Relaxed structures: Pnma Ca2Si(001) on Pnma Ca2Ge(001)

1 cell of Ca2Si(001) on 1 of Ca2Ge(001), with [010] along [010]; the film is strained by +0.3% and +0.3% in the plane and −0.1% along its normal. The learned potential PET-MAD placed the film on the substrate, for up to three pairs of terminations. DFT then relaxed up to 6 Å on each side of the interface, with the rest of the substrate held and the rest of the film rigid, and the same atoms of each slab alone.

The interface (40 Ca, 10 Ge and 10 Si atoms), relaxed in r2SCAN+rVV10:
60
Lattice="4.8228 0 0 0 7.6155 0 0 0 57.6" pbc="T T F"
Ca 3.617 3.532 7.2
Ge 1.203 1.95 7.858
Ca 1.197 6.615 7.858
Ca 3.615 1.082 9.36
Ge 3.609 5.694 9.483
Ca 1.204 3.701 10.25
Ca 1.208 7.516 11.529
Ge 3.617 1.931 12.208
Ca 3.617 4.983 12.449
Ca 1.206 2.633 13.822
Ge 1.206 5.685 14.063
Ca 3.617 0.141 14.74
Ca 3.617 3.948 16.03
Ge 1.206 1.877 16.707
Ca 1.206 6.441 16.948
Ca 3.617 1.175 18.322
Ge 3.617 5.738 18.562
Ca 1.206 3.667 19.24
Ca 1.206 7.475 20.53
Ge 3.617 1.931 21.207
Ca 3.617 4.983 21.448
Ca 1.206 2.633 22.821
Ge 1.206 5.685 23.062
Ca 3.616 0.142 23.736
Ca 3.612 3.959 25.011
Ge 1.198 1.88 25.689
Ca 1.2 6.442 25.936
Ca 3.608 1.186 27.29
Ge 3.611 5.749 27.534
Ca 1.199 3.668 28.222
Ca 1.194 7.486 29.488
Si 3.601 1.947 30.162
Ca 3.605 4.999 30.41
Ca 1.19 2.642 31.761
Si 1.193 5.692 32.007
Ca 3.602 0.156 32.689
Ca 3.598 3.953 33.96
Si 1.186 1.878 34.634
Ca 1.187 6.434 34.888
Ca 3.599 1.175 36.24
Si 3.599 5.729 36.495
Ca 1.188 3.661 37.168
Ca 1.19 7.471 38.454
Si 3.601 1.919 39.13
Ca 3.6 4.978 39.383
Ca 1.188 2.623 40.739
Si 1.188 5.685 40.989
Ca 3.599 0.137 41.668
Ca 3.597 3.943 42.951
Si 1.186 1.878 43.627
Ca 1.187 6.434 43.88
Ca 3.599 1.175 45.233
Si 3.599 5.729 45.488
Ca 1.193 3.696 46.159
Ca 1.191 7.492 47.436
Si 3.596 1.882 48.188
Ca 3.601 4.867 48.327
Ca 1.184 2.786 49.815
Si 1.185 5.737 49.805
Ca 3.598 7.339 50.438

The slab of Pnma Ca2Ge(001) alone (20 Ca and 10 Ge atoms), relaxed in r2SCAN+rVV10:
30
Lattice="4.8228 0 0 0 7.6155 0 0 0 34.56" pbc="T T F"
Ca 3.617 3.532 6.843
Ge 1.203 1.95 7.502
Ca 1.197 6.615 7.501
Ca 3.615 1.082 9.004
Ge 3.609 5.694 9.127
Ca 1.204 3.701 9.893
Ca 1.208 7.516 11.172
Ge 3.617 1.931 11.852
Ca 3.617 4.983 12.093
Ca 1.206 2.633 13.466
Ge 1.206 5.685 13.707
Ca 3.617 0.141 14.384
Ca 3.617 3.948 15.674
Ge 1.206 1.877 16.351
Ca 1.206 6.441 16.592
Ca 3.617 1.175 17.965
Ge 3.617 5.738 18.206
Ca 1.206 3.667 18.883
Ca 1.206 7.475 20.173
Ge 3.617 1.931 20.85
Ca 3.617 4.983 21.091
Ca 1.206 2.633 22.464
Ge 1.206 5.685 22.705
Ca 3.618 0.105 23.367
Ca 3.616 3.908 24.677
Ge 1.204 1.927 25.439
Ca 1.204 6.531 25.552
Ca 3.616 1.018 27.069
Ge 3.615 5.657 27.059
Ca 1.204 4.085 27.713

The strained slab of Pnma Ca2Si(001) alone (20 Ca and 10 Si atoms), relaxed in r2SCAN+rVV10:
30
Lattice="4.8228 0 0 0 7.6155 0 0 0 34.56" pbc="T T F"
Ca 1.18 0.276 6.881
Si 3.591 1.852 7.524
Ca 3.59 4.832 7.515
Ca 1.18 2.732 9.011
Si 1.178 5.732 9.133
Ca 3.592 0.111 9.899
Ca 3.594 3.909 11.196
Si 1.18 1.872 11.853
Ca 1.181 6.429 12.107
Ca 3.593 1.169 13.459
Si 3.593 5.723 13.714
Ca 1.183 3.655 14.387
Ca 1.184 7.466 15.673
Si 3.595 1.914 16.349
Ca 3.594 4.973 16.602
Ca 1.183 2.618 17.958
Si 1.183 5.68 18.208
Ca 3.593 0.131 18.887
Ca 3.591 3.937 20.17
Si 1.18 1.872 20.846
Ca 1.181 6.429 21.099
Ca 3.593 1.169 22.452
Si 3.593 5.723 22.707
Ca 1.187 3.691 23.378
Ca 1.185 7.487 24.655
Si 3.59 1.877 25.407
Ca 3.595 4.862 25.546
Ca 1.178 2.78 27.034
Si 1.179 5.732 27.024
Ca 3.592 7.334 27.657
